Relaxed structures: P21/c NdPO4(001) on I-42d AgGaTe2(101)

2 cells of NdPO4(001) on 2 of AgGaTe2(101), with [100] along [010]; the film is strained by −1.1% and −1.9% in the plane and +1.4% along its normal. The learned potential PET-MAD placed the film on the substrate, for up to three pairs of terminations. DFT then relaxed up to 6 Å on each side of the interface, with the rest of the substrate held and the rest of the film rigid, and the same atoms of each slab alone.

The interface (16 Ag, 16 Ga, 24 Nd, 96 O, 24 P and 32 Te atoms), relaxed in r2SCAN+rVV10:
208
Lattice="6.3196 0 0 0 13.6224 0 0 0 56" pbc="T T F"
Te 4.111 4.024 6.783
Te 0.951 10.836 6.783
Ag 6.155 2.561 7.507
Ag 2.995 9.372 7.507
Ag 5.965 5.405 8.213
Ag 2.805 12.217 8.213
Te 1.735 1.196 8.695
Te 4.894 8.007 8.695
Ga 3.245 3.361 9.144
Ga 0.085 10.172 9.144
Te 1.73 5.393 9.959
Te 4.889 12.204 9.959
Ga 0.014 0.698 10.636
Ga 3.174 7.51 10.636
Te 4.747 2.707 11.225
Te 1.588 9.518 11.225
Ag 0 4.827 12.042
Ag 3.16 11.638 12.042
Te 1.468 0.085 12.741
Te 4.628 6.896 12.741
Ag 3.16 2.155 13.441
Ag 0 8.966 13.441
Te 1.58 4.276 14.24
Te 4.74 11.087 14.24
Ga 3.16 6.293 14.841
Ga 0 13.104 14.841
Te 4.852 1.551 15.541
Te 1.692 8.362 15.541
Ga 0 3.62 16.241
Ga 3.16 10.432 16.241
Te 4.74 5.638 16.841
Te 1.58 12.449 16.841
Ag 3.16 0.948 17.64
Ag 0 7.759 17.64
Te 1.468 3.017 18.34
Te 4.628 9.828 18.34
Ag 3.16 5.086 19.04
Ag 0 11.897 19.04
Te 4.74 0.396 19.839
Te 1.58 7.207 19.839
Ga 0 2.414 20.439
Ga 3.16 9.225 20.439
Te 4.852 4.483 21.139
Te 1.692 11.294 21.139
Ga 0 6.552 21.839
Ga 3.16 13.363 21.839
Te 1.58 1.758 22.44
Te 4.74 8.569 22.44
Ag 3.149 3.874 23.228
Ag 0.027 10.7 23.33
Te 4.676 12.844 23.931
Te 1.382 5.895 23.959
Ag 3.31 7.713 24.648
Ag 0.151 1.222 24.801
Te 1.972 10.094 25.231
Te 4.595 3.278 25.486
Ga 6.068 5.398 25.95
Ga 3.268 12.281 26.116
Ga 6.13 9.606 26.447
Te 1.687 0.55 26.997
Te 4.802 7.463 26.956
Ga 2.906 2.842 27.456
Te 5.358 11.698 27.643
Te 1.05 4.612 28.023
O 3.638 2.821 29.302
O 3.517 9.611 29.267
O 3.524 5.811 29.985
O 1.466 8.251 29.992
O 3.463 12.631 30.023
O 1.654 1.453 30.111
P 2.452 9.391 30.324
P 2.642 2.559 30.498
Nd 5.535 9.493 30.546
O 1.462 10.581 30.54
Nd 5.834 2.655 30.699
O 5.493 0.34 30.759
O 1.729 3.724 30.903
O 5.47 7.191 30.852
P 4.48 6.045 31.12
Nd 1.408 6.117 31.089
Nd 1.381 12.858 31.117
P 4.451 12.879 31.134
O 5.441 4.859 31.445
O 5.364 11.682 31.529
O 3.602 2.246 31.641
O 3.294 9.147 31.616
O 3.627 6.296 32.394
O 3.605 13.193 32.395
O 1.156 1.116 32.682
O 1.161 7.871 32.716
O 5.626 9.475 33.227
O 5.651 2.694 33.261
O 1.132 5.248 33.348
O 1.156 12.043 33.342
P 0.185 1.518 33.801
P 0.176 8.317 33.797
Nd 3.312 1.472 33.946
Nd 3.29 8.281 33.885
O 5.503 0.427 34.185
O 3.045 3.828 34.184
O 5.481 7.247 34.212
O 3.059 10.637 34.204
Nd 5.234 4.912 34.391
Nd 5.247 11.689 34.378
P 2.05 4.949 34.531
P 2.062 11.751 34.541
O 1.087 1.873 34.963
O 2.94 6.109 35.041
O 1.087 8.684 34.963
O 2.94 12.921 35.041
O 1.08 4.634 35.676
O 1.08 11.445 35.676
O 5.076 3 35.954
O 5.076 9.811 35.954
O 3.214 1.524 36.587
O 3.214 8.336 36.587
O 5.07 5.755 36.667
O 5.07 12.566 36.667
P 4.112 2.663 37.099
P 4.112 9.475 37.099
Nd 0.912 2.711 37.241
Nd 0.912 9.522 37.241
O 0.663 0.354 37.471
O 3.111 3.759 37.47
O 0.663 7.165 37.471
O 3.111 10.57 37.47
Nd 2.866 6.118 37.7
Nd 2.866 12.929 37.7
P 5.984 6.069 37.844
P 5.984 12.88 37.844
O 5.026 2.354 38.278
O 5.026 9.165 38.278
O 0.565 4.931 38.355
O 0.565 11.743 38.355
O 5.02 6.404 38.99
O 5.02 13.215 38.99
O 2.696 1.229 39.263
O 2.696 8.04 39.263
O 0.837 2.707 39.903
O 0.837 9.518 39.903
O 2.689 5.284 39.978
O 2.689 12.095 39.978
P 1.733 1.566 40.41
P 1.733 8.377 40.41
Nd 4.851 1.518 40.554
Nd 4.851 8.329 40.554
O 0.732 0.47 40.779
O 4.605 3.876 40.783
O 0.732 7.281 40.779
O 4.605 10.687 40.783
Nd 0.485 4.923 41.014
Nd 0.485 11.734 41.014
P 3.603 4.97 41.156
P 3.603 11.782 41.156
O 2.647 1.873 41.588
O 2.647 8.684 41.588
O 4.501 6.109 41.666
O 4.501 12.921 41.666
O 2.64 4.634 42.302
O 2.64 11.445 42.302
O 0.317 3 42.579
O 0.317 9.811 42.579
O 4.775 1.524 43.213
O 4.775 8.336 43.213
O 0.311 5.755 43.292
O 0.311 12.566 43.292
P 5.66 2.682 43.712
P 5.66 9.494 43.712
Nd 2.476 2.742 43.928
Nd 2.476 9.553 43.928
O 2.183 0.396 44.056
O 4.682 3.808 44.06
O 2.183 7.207 44.056
O 4.682 10.62 44.06
Nd 4.391 6.148 44.399
Nd 4.391 12.959 44.399
P 1.196 6.121 44.475
P 1.196 12.933 44.475
O 0.206 2.384 44.929
O 0.206 9.195 44.929
O 2.081 4.98 45.041
O 2.081 11.792 45.041
O 0.245 6.529 45.602
O 0.245 13.34 45.602
O 4.028 1.323 45.943
O 4.028 8.134 45.943
O 4.357 5.27 46.74
O 4.357 12.081 46.74
O 2.221 2.804 46.776
O 2.221 9.615 46.776
Nd 6.233 1.589 47.243
P 3.172 1.651 47.193
Nd 6.233 8.4 47.243
P 3.172 8.463 47.193
O 2.192 0.522 47.554
O 2.192 7.333 47.554
Nd 2.029 5.02 47.722
Nd 2.029 11.832 47.722
O 6.131 3.896 47.963
O 6.131 10.707 47.963
P 5.118 5.079 48.086
P 5.118 11.89 48.086
O 4.105 1.974 48.323
O 4.105 8.785 48.323
O 6.074 6.258 48.382
O 6.074 13.07 48.382
O 3.999 4.895 49.1
O 3.999 11.706 49.1

The strained slab of P21/c NdPO4(001) alone (24 Nd, 96 O and 24 P atoms), relaxed in r2SCAN+rVV10:
144
Lattice="6.3196 0 0 0 13.6224 0 0 0 33.6" pbc="T T F"
O 3.698 2.783 7.015
O 3.703 9.595 7.019
O 1.608 1.39 7.695
O 3.502 5.731 7.67
O 1.614 8.2 7.695
O 3.501 12.549 7.669
P 2.561 2.567 8.009
P 2.565 9.378 8.011
O 1.528 3.739 8.155
O 1.532 10.55 8.157
Nd 5.646 2.608 8.362
O 5.481 7.116 8.449
Nd 5.651 9.418 8.365
O 5.48 0.308 8.453
P 4.465 6.007 8.789
Nd 1.418 6.053 8.775
P 4.465 12.819 8.788
Nd 1.417 12.865 8.775
O 5.408 4.835 9.187
O 5.41 11.647 9.178
O 3.333 2.366 9.351
O 3.337 9.177 9.352
O 3.608 6.332 10.046
O 3.611 13.139 10.048
O 1.117 1.047 10.38
O 1.114 7.862 10.377
O 5.599 2.637 10.92
O 5.598 9.45 10.921
O 1.144 5.195 11.01
O 1.143 12.006 11.01
P 0.15 1.478 11.486
P 0.15 8.29 11.486
Nd 3.268 1.46 11.574
Nd 3.268 8.272 11.575
O 5.463 0.405 11.9
O 3.042 3.808 11.909
O 5.463 7.216 11.899
O 3.042 10.619 11.909
Nd 5.224 4.873 12.061
Nd 5.223 11.685 12.062
P 2.039 4.925 12.22
P 2.039 11.736 12.22
O 1.058 1.863 12.64
O 1.058 8.674 12.64
O 2.912 6.1 12.718
O 2.912 12.911 12.718
O 1.052 4.624 13.354
O 1.052 11.435 13.354
O 5.047 2.99 13.631
O 5.047 9.801 13.631
O 3.186 1.515 14.265
O 5.042 5.745 14.344
O 3.186 8.326 14.265
O 5.042 12.556 14.344
P 4.084 2.654 14.776
P 4.084 9.465 14.776
Nd 0.884 2.701 14.919
Nd 0.884 9.512 14.919
O 0.635 0.344 15.149
O 3.083 3.749 15.148
O 0.635 7.155 15.149
O 3.083 10.56 15.148
Nd 2.837 6.108 15.377
Nd 2.837 12.919 15.377
P 5.956 6.059 15.522
P 5.956 12.87 15.522
O 4.998 2.344 15.955
O 0.536 4.922 16.032
O 4.998 9.155 15.955
O 0.536 11.733 16.032
O 4.992 6.394 16.667
O 4.992 13.206 16.667
O 2.667 1.219 16.941
O 2.667 8.03 16.941
O 0.809 2.697 17.58
O 0.809 9.508 17.58
O 2.661 5.274 17.656
O 2.661 12.085 17.656
P 1.705 1.556 18.087
P 1.705 8.367 18.087
Nd 4.822 1.508 18.231
Nd 4.822 8.319 18.231
O 0.703 0.46 18.456
O 4.577 3.866 18.46
O 0.703 7.271 18.456
O 4.577 10.678 18.46
Nd 0.456 4.913 18.691
Nd 0.456 11.725 18.691
P 3.575 4.961 18.833
P 3.575 11.772 18.833
O 2.619 1.863 19.266
O 4.472 6.1 19.343
O 2.619 8.674 19.266
O 4.472 12.911 19.343
O 2.612 4.624 19.979
O 2.612 11.435 19.979
O 0.288 2.99 20.256
O 0.288 9.801 20.256
O 4.746 1.515 20.89
O 4.746 8.326 20.89
O 0.283 5.745 20.97
O 0.283 12.556 20.97
P 5.631 2.673 21.39
P 5.631 9.484 21.39
Nd 2.448 2.732 21.606
Nd 2.448 9.543 21.606
O 2.154 0.386 21.733
O 4.654 3.799 21.738
O 2.154 7.198 21.733
O 4.654 10.61 21.738
Nd 4.362 6.138 22.077
Nd 4.362 12.949 22.077
P 1.167 6.112 22.152
P 1.167 12.923 22.152
O 0.178 2.374 22.607
O 0.178 9.185 22.607
O 2.052 4.971 22.718
O 2.052 11.782 22.718
O 0.216 6.519 23.279
O 0.216 13.33 23.279
O 3.999 1.313 23.62
O 3.999 8.124 23.62
O 4.329 5.26 24.418
O 4.329 12.071 24.418
O 2.193 2.794 24.454
O 2.193 9.605 24.454
P 3.143 1.642 24.87
Nd 6.205 1.579 24.921
Nd 6.205 8.39 24.921
P 3.143 8.453 24.87
O 2.163 0.512 25.231
O 2.163 7.324 25.231
Nd 2.001 5.011 25.399
Nd 2.001 11.822 25.399
O 6.103 3.886 25.64
O 6.103 10.697 25.64
P 5.09 5.069 25.764
P 5.09 11.881 25.764
O 4.076 1.964 26
O 4.076 8.776 26
O 6.045 6.249 26.059
O 6.045 13.06 26.059
O 3.971 4.885 26.778
O 3.971 11.696 26.778

The interface (16 Ag, 16 Ga, 24 Nd, 96 O, 24 P and 32 Te atoms), relaxed in r2SCAN+rVV10:
208
Lattice="6.3196 0 0 0 13.6224 0 0 0 56" pbc="T T F"
Te 1.66 1.263 6.753
Te 4.82 8.074 6.753
Te 1.593 5.488 7.694
Te 4.753 12.3 7.694
Ga 2.767 3.211 7.963
Ga 5.927 10.022 7.963
Ga 6.292 0.601 8.621
Ga 3.132 7.412 8.621
Te 4.864 2.736 9.385
Te 1.704 9.548 9.385
Ag 0.142 4.957 10.001
Ag 3.301 11.768 10.001
Te 1.432 0.058 10.761
Te 4.592 6.869 10.761
Ag 3.129 2.126 11.465
Ag 6.289 8.937 11.465
Te 1.58 4.276 12.279
Te 4.74 11.087 12.279
Ga 3.16 6.293 12.88
Ga 0 13.104 12.88
Te 4.852 1.551 13.58
Te 1.692 8.362 13.58
Ga 0 3.62 14.28
Ga 3.16 10.432 14.28
Te 4.74 5.638 14.88
Te 1.58 12.449 14.88
Ag 3.16 0.948 15.679
Ag 0 7.759 15.679
Te 1.468 3.017 16.379
Te 4.628 9.828 16.379
Ag 3.16 5.086 17.079
Ag 0 11.897 17.079
Te 4.74 0.396 17.878
Te 1.58 7.207 17.878
Ga 0 2.414 18.478
Ga 3.16 9.225 18.478
Te 4.852 4.483 19.178
Te 1.692 11.294 19.178
Ga 0 6.552 19.878
Ga 3.16 13.363 19.878
Te 1.58 1.758 20.479
Te 4.74 8.569 20.479
Ag 3.16 3.88 21.278
Ag 0 10.691 21.278
Te 1.468 5.949 21.977
Te 4.628 12.76 21.977
Ag 0 1.207 22.677
Ag 3.16 8.018 22.677
Te 4.847 3.394 23.398
Te 1.535 10.112 23.535
Ga 0.052 5.395 24.135
Ga 3.156 12.118 24.078
Te 1.844 0.689 24.66
Te 4.739 7.373 24.846
Ga 3.378 2.743 25.442
Ga 6.221 9.434 25.503
Te 1.84 4.859 26.034
Te 4.724 11.52 26.108
Ag 6.107 0.349 26.306
Ag 2.99 7.367 27.02
Ag 0.129 3.301 27.245
Te 4.342 1.846 27.653
Ag 2.955 10.253 27.655
Te 0.711 8.789 27.875
O 2.948 6.571 29.347
O 2.755 13.254 29.433
O 4.981 5.144 30.042
O 2.931 2.779 30.084
O 3.09 9.516 30.076
O 4.878 11.917 30.087
P 4.003 6.274 30.419
P 3.892 13.061 30.44
O 4.884 0.631 30.633
Nd 0.885 6.365 30.631
O 4.981 7.444 30.727
Nd 0.79 13.135 30.786
O 1.093 10.85 30.91
O 0.967 4.082 30.965
Nd 5.053 2.973 31.148
P 1.977 2.95 31.228
P 2.116 9.74 31.213
Nd 5.195 9.768 31.16
O 1.035 1.749 31.512
O 1.194 8.541 31.571
O 3.127 5.955 31.661
O 3.112 12.832 31.762
O 2.84 3.16 32.5
O 2.976 10.027 32.462
O 5.41 11.609 32.739
O 5.318 4.746 32.779
O 0.868 6.349 33.267
O 0.907 13.185 33.325
O 5.362 2.09 33.39
O 5.394 8.937 33.406
P 0.006 5.191 33.845
P 0.043 12.013 33.87
Nd 3.213 5.161 33.968
Nd 3.242 11.977 33.977
O 3.48 7.521 34.245
O 3.464 0.7 34.292
O 1.017 4.119 34.258
O 1.047 10.929 34.264
Nd 1.286 1.783 34.449
Nd 1.288 8.573 34.446
P 4.467 1.819 34.599
P 4.475 8.638 34.594
O 5.443 5.565 35.023
O 5.443 12.376 35.023
O 3.59 2.99 35.1
O 3.59 9.802 35.1
O 5.45 1.515 35.736
O 5.45 8.326 35.736
O 1.454 6.692 36.013
O 1.454 13.503 36.013
O 3.315 5.217 36.647
O 3.315 12.028 36.647
O 1.459 2.636 36.727
O 1.459 9.447 36.727
P 2.418 6.356 37.159
P 2.418 13.167 37.159
Nd 5.617 6.403 37.301
Nd 5.617 13.214 37.301
O 3.418 0.64 37.53
O 5.866 4.046 37.531
O 3.418 7.451 37.53
O 5.866 10.857 37.531
Nd 3.664 2.999 37.759
Nd 3.664 9.81 37.759
P 0.545 2.95 37.904
P 0.545 9.761 37.904
O 1.504 6.046 38.337
O 1.504 12.857 38.337
O 5.965 1.812 38.414
O 5.965 8.624 38.414
O 1.509 3.285 39.05
O 1.509 10.096 39.05
O 3.834 4.921 39.323
O 3.834 11.732 39.323
O 3.841 2.165 40.038
O 5.693 6.399 39.962
O 3.841 8.976 40.038
O 5.693 13.21 39.962
P 4.796 5.258 40.469
P 4.796 12.069 40.469
Nd 1.679 5.21 40.614
Nd 1.679 12.021 40.614
O 1.925 0.757 40.843
O 5.798 4.162 40.839
O 1.925 7.568 40.843
O 5.798 10.973 40.839
Nd 6.045 1.804 41.073
Nd 6.045 8.615 41.073
P 2.926 1.851 41.215
P 2.926 8.662 41.215
O 3.882 5.565 41.648
O 3.882 12.376 41.648
O 2.029 2.99 41.726
O 2.029 9.802 41.726
O 3.889 1.515 42.361
O 3.889 8.326 42.361
O 6.213 6.692 42.639
O 6.213 13.503 42.639
O 1.755 5.217 43.272
O 1.755 12.028 43.272
O 6.218 2.636 43.352
O 6.218 9.447 43.352
P 0.87 6.375 43.772
P 0.87 13.186 43.772
Nd 4.053 6.434 43.988
Nd 4.053 13.245 43.988
O 1.847 0.689 44.12
O 4.347 4.088 44.116
O 1.847 7.501 44.12
O 4.347 10.9 44.116
Nd 2.139 3.029 44.459
P 5.334 3.002 44.535
Nd 2.139 9.84 44.459
P 5.334 9.813 44.535
O 0.004 6.076 44.989
O 0.004 12.887 44.989
O 4.449 1.861 45.1
O 4.449 8.672 45.1
O 6.285 3.41 45.661
O 6.285 10.221 45.661
O 2.502 5.015 46.002
O 2.502 11.826 46.002
O 2.172 2.151 46.8
O 4.308 6.496 46.836
O 2.172 8.962 46.8
O 4.308 13.307 46.836
Nd 0.296 5.281 47.303
P 3.358 5.344 47.253
Nd 0.296 12.092 47.303
P 3.358 12.155 47.253
O 4.338 4.214 47.613
O 4.338 11.026 47.613
Nd 4.501 1.901 47.782
Nd 4.501 8.713 47.782
O 0.399 0.777 48.023
O 0.399 7.588 48.023
P 1.412 1.96 48.146
P 1.412 8.771 48.146
O 0.456 3.139 48.442
O 2.425 5.666 48.382
O 0.456 9.951 48.442
O 2.425 12.478 48.382
O 2.53 1.776 49.16
O 2.53 8.587 49.16
